Relaxed structures: P-3m1 MgCl2(0001) on Imma Zn2SnO4(101) [spinel (111)]

6 cells of MgCl2(0001) on 2 of Zn2SnO4(101), with [1-100] along [1-1-1]; the film is strained by −0.4% and −2.9% in the plane and +2.5% along its normal. The learned potential PET-MAD placed the film on the substrate, for up to three pairs of terminations. DFT then relaxed up to 6 Å on each side of the interface, with the rest of the substrate held and the rest of the film rigid, and the same atoms of each slab alone.

The interface (48 Cl, 24 Mg, 80 O, 20 Sn and 40 Zn atoms), relaxed in r2SCAN+rVV10:
212
Lattice="-2.939 5.3651 0 -9.2958 -5.3651 0 0 0 60.48" pbc="T T F"
Zn -8.636 -0.339 6.868
Zn -8.955 -3.844 7.703
O -7.394 0.719 7.75
Zn -5.716 1.658 7.68
O -8.888 -1.935 7.785
O -10.181 0.592 7.76
O -4.175 0.649 7.889
O -1.223 0.619 7.925
O -5.74 3.475 7.872
O -5.854 -1.99 8.021
O -2.545 3.327 7.96
Zn -4.16 4.213 8.846
Sn -4.255 -1.083 8.961
Sn -2.668 1.545 8.965
Sn -8.783 1.63 9.04
Sn -10.418 -1.152 9.058
Zn -7.268 -1.124 9.207
O -8.858 -0.188 10.097
O -10.462 -2.86 10.207
O -7.276 -2.903 10.224
O -11.836 -0.321 10.217
O -5.735 -0.325 10.236
O -2.789 -0.178 10.168
O -7.302 2.487 10.194
O -4.04 2.52 10.18
Zn -8.883 -3.858 10.845
Zn -5.608 1.558 10.814
Zn -5.777 -1.985 11.498
Zn -2.704 3.379 11.46
Zn -8.966 -0.125 12.187
Zn -2.848 -0.125 12.187
O -8.915 -3.779 12.806
O -10.571 -1.108 12.795
O -7.317 -1.101 12.799
O -4.454 -1.108 12.795
O -5.736 1.586 12.806
O -8.874 1.756 12.795
O -2.757 1.756 12.795
O -4.139 4.264 12.799
Zn -10.49 -2.845 13.954
Sn -7.432 -2.845 13.954
Sn -11.96 -0.163 13.954
Sn -5.843 -0.163 13.954
Zn -7.312 2.52 13.954
Sn -4.253 2.52 13.954
O -8.928 -2.082 15.112
O -5.949 -1.912 15.102
O -10.485 0.775 15.108
O -7.231 0.782 15.112
O -4.368 0.775 15.108
O -1.114 0.782 15.112
O -5.75 3.283 15.112
O -2.77 3.453 15.102
Zn -8.837 -0.201 15.721
Zn -2.72 -0.201 15.721
Zn -9.027 -3.712 16.415
Zn -5.848 1.653 16.415
Zn -6.038 -1.859 17.11
Zn -2.86 3.506 17.11
O -10.508 -2.835 17.723
O -7.644 -2.842 17.718
O -8.927 -0.148 17.729
O -2.809 -0.148 17.729
O -12.065 0.022 17.718
O -5.947 0.022 17.718
O -7.329 2.53 17.723
O -4.466 2.523 17.718
Sn -9.033 -1.897 18.877
Zn -10.502 0.786 18.877
Sn -7.444 0.786 18.877
Zn -4.385 0.786 18.877
Sn -1.326 0.786 18.877
Sn -5.854 3.468 18.877
O -9.139 -3.646 20.025
O -10.421 -0.952 20.036
O -7.558 -0.959 20.031
O -4.304 -0.952 20.036
O -8.94 1.549 20.036
O -2.822 1.549 20.036
O -5.96 1.719 20.025
O -4.379 4.406 20.031
Zn -5.91 -1.935 20.644
Zn -2.731 3.43 20.644
Zn -9.039 -0.081 21.338
Zn -2.921 -0.081 21.338
Zn -9.229 -3.593 22.033
Zn -6.05 1.772 22.033
O -9.137 -1.712 22.641
O -3.02 -1.712 22.641
O -10.52 0.796 22.646
O -7.656 0.789 22.641
O -4.402 0.796 22.646
O -1.538 0.789 22.641
O -5.999 -1.882 22.652
O -2.821 3.483 22.652
Sn -10.634 -0.949 23.8
Zn -7.575 -0.949 23.8
Sn -4.516 -0.949 23.8
Sn -9.044 1.734 23.8
Sn -2.927 1.734 23.8
Zn -4.397 4.417 23.8
O -9.151 -0.015 24.948
O -3.033 -0.015 24.948
O -10.748 -2.693 24.954
O -7.494 -2.686 24.959
O -12.13 -0.185 24.959
O -6.013 -0.185 24.959
O -7.57 2.672 24.954
O -4.316 2.679 24.959
Zn -9.1 -3.675 25.641
Zn -5.914 1.7 25.552
Zn -6.16 -1.825 26.255
Zn -2.869 3.563 26.294
Zn -9.277 0.021 26.93
Zn -3.065 0.058 26.9
O -6.227 -3.466 27.549
O -4.671 -0.908 27.523
O -3.023 1.892 27.547
O -9.176 -3.608 27.639
O -10.845 -0.932 27.604
O -7.604 -0.922 27.566
O -6.013 1.756 27.605
O -4.416 4.445 27.563
Zn -4.671 -2.677 28.591
Sn -6.1 -0.043 28.674
Sn -4.475 2.709 28.67
Sn -9.282 -5.347 28.821
Sn -7.695 -2.696 28.816
Zn -10.735 -2.657 28.937
O -6.123 -1.76 29.752
O -3.062 3.594 29.812
O -7.768 -4.438 29.9
O -9.149 -1.888 29.927
O -7.463 0.931 29.924
O -1.427 0.929 29.893
O -4.689 0.966 29.929
O -6.015 3.449 29.908
Zn -9.117 -0.048 30.005
Zn -3.005 -0.008 29.994
Zn -6.187 1.873 30.96
Cl -8.814 -3.601 32.971
Cl -8.696 0.011 33.034
Cl -2.579 3.548 33.005
Cl -5.66 -1.839 33.088
Cl -2.655 -0.074 33.066
Cl -5.639 1.744 33.175
Mg -10.804 -0.025 34.338
Mg -1.54 1.785 34.338
Mg -7.782 -1.858 34.364
Mg -4.501 3.6 34.513
Mg -4.624 -0.128 34.553
Mg -7.744 1.737 34.569
Cl -6.844 -3.626 35.847
Cl -9.815 -1.8 35.77
Cl -0.571 0.019 35.825
Cl -3.577 1.733 35.825
Cl -3.631 -1.88 35.914
Cl -6.71 -0.085 35.853
Cl -8.824 -3.659 38.947
Cl -5.726 -1.871 38.947
Cl -8.745 -0.082 38.947
Cl -2.627 -0.082 38.947
Cl -5.646 1.706 38.947
Cl -2.547 3.494 38.947
Mg -7.768 -1.875 40.341
Mg -10.787 -0.086 40.341
Mg -4.669 -0.086 40.341
Mg -7.688 1.702 40.341
Mg -1.571 1.702 40.341
Mg -4.589 3.49 40.341
Cl -6.792 -3.669 41.735
Cl -9.811 -1.88 41.735
Cl -3.693 -1.88 41.735
Cl -6.712 -0.092 41.735
Cl -0.595 -0.092 41.735
Cl -3.613 1.696 41.735
Cl -8.824 -3.659 44.939
Cl -5.726 -1.871 44.939
Cl -8.745 -0.082 44.939
Cl -2.627 -0.082 44.939
Cl -5.646 1.706 44.939
Cl -2.547 3.494 44.939
Mg -7.768 -1.875 46.333
Mg -10.787 -0.086 46.333
Mg -4.669 -0.086 46.333
Mg -7.688 1.702 46.333
Mg -1.571 1.702 46.333
Mg -4.589 3.49 46.333
Cl -6.792 -3.669 47.726
Cl -9.811 -1.88 47.726
Cl -3.693 -1.88 47.726
Cl -6.712 -0.092 47.726
Cl -0.595 -0.092 47.726
Cl -3.613 1.696 47.726
Cl -8.84 -3.697 50.83
Cl -5.741 -1.908 50.83
Cl -8.76 -0.12 50.83
Cl -2.642 -0.12 50.83
Cl -5.661 1.668 50.83
Cl -2.563 3.457 50.83
Mg -7.785 -1.914 52.215
Mg -10.803 -0.125 52.215
Mg -4.686 -0.125 52.215
Mg -7.705 1.663 52.215
Mg -1.588 1.663 52.215
Mg -4.606 3.452 52.215
Cl -6.806 -3.707 53.614
Cl -9.825 -1.918 53.614
Cl -3.708 -1.918 53.614
Cl -6.726 -0.13 53.614
Cl -0.609 -0.13 53.614
Cl -3.628 1.658 53.614

The strained slab of P-3m1 MgCl2(0001) alone (48 Cl and 24 Mg atoms), relaxed in r2SCAN+rVV10:
72
Lattice="-2.939 5.3651 0 -9.2958 -5.3651 0 0 0 33.6" pbc="T T F"
Cl -8.797 -3.625 6.527
Cl -5.699 -1.837 6.527
Cl -8.717 -0.049 6.527
Cl -2.6 -0.049 6.527
Cl -5.619 1.74 6.527
Cl -2.52 3.528 6.527
Mg -7.742 -1.84 7.924
Mg -10.761 -0.052 7.924
Mg -4.643 -0.052 7.924
Mg -7.662 1.737 7.924
Mg -1.545 1.737 7.924
Mg -4.563 3.525 7.924
Cl -6.764 -3.635 9.312
Cl -9.783 -1.847 9.312
Cl -3.666 -1.847 9.312
Cl -6.685 -0.058 9.312
Cl -0.567 -0.058 9.312
Cl -3.586 1.73 9.312
Cl -8.815 -3.662 12.406
Cl -5.716 -1.874 12.406
Cl -8.735 -0.085 12.406
Cl -2.618 -0.085 12.406
Cl -5.636 1.703 12.406
Cl -2.538 3.492 12.406
Mg -7.758 -1.878 13.8
Mg -10.777 -0.089 13.8
Mg -4.66 -0.089 13.8
Mg -7.678 1.699 13.8
Mg -1.561 1.699 13.8
Mg -4.58 3.488 13.8
Cl -6.782 -3.671 15.194
Cl -9.801 -1.883 15.194
Cl -3.684 -1.883 15.194
Cl -6.703 -0.095 15.194
Cl -0.585 -0.095 15.194
Cl -3.604 1.694 15.194
Cl -8.815 -3.662 18.398
Cl -5.716 -1.874 18.398
Cl -8.735 -0.085 18.398
Cl -2.618 -0.085 18.398
Cl -5.636 1.703 18.398
Cl -2.538 3.492 18.398
Mg -7.758 -1.878 19.792
Mg -10.777 -0.089 19.792
Mg -4.66 -0.089 19.792
Mg -7.678 1.699 19.792
Mg -1.561 1.699 19.792
Mg -4.58 3.488 19.792
Cl -6.782 -3.671 21.186
Cl -9.801 -1.883 21.186
Cl -3.684 -1.883 21.186
Cl -6.703 -0.095 21.186
Cl -0.585 -0.095 21.186
Cl -3.604 1.694 21.186
Cl -8.83 -3.7 24.29
Cl -5.732 -1.911 24.29
Cl -8.75 -0.123 24.29
Cl -2.633 -0.123 24.29
Cl -5.652 1.666 24.29
Cl -2.553 3.454 24.29
Mg -7.775 -1.916 25.674
Mg -10.794 -0.128 25.674
Mg -4.677 -0.128 25.674
Mg -7.696 1.66 25.674
Mg -1.578 1.66 25.674
Mg -4.597 3.449 25.674
Cl -6.797 -3.709 27.073
Cl -9.816 -1.921 27.073
Cl -3.698 -1.921 27.073
Cl -6.717 -0.133 27.073
Cl -0.6 -0.133 27.073
Cl -3.618 1.656 27.073
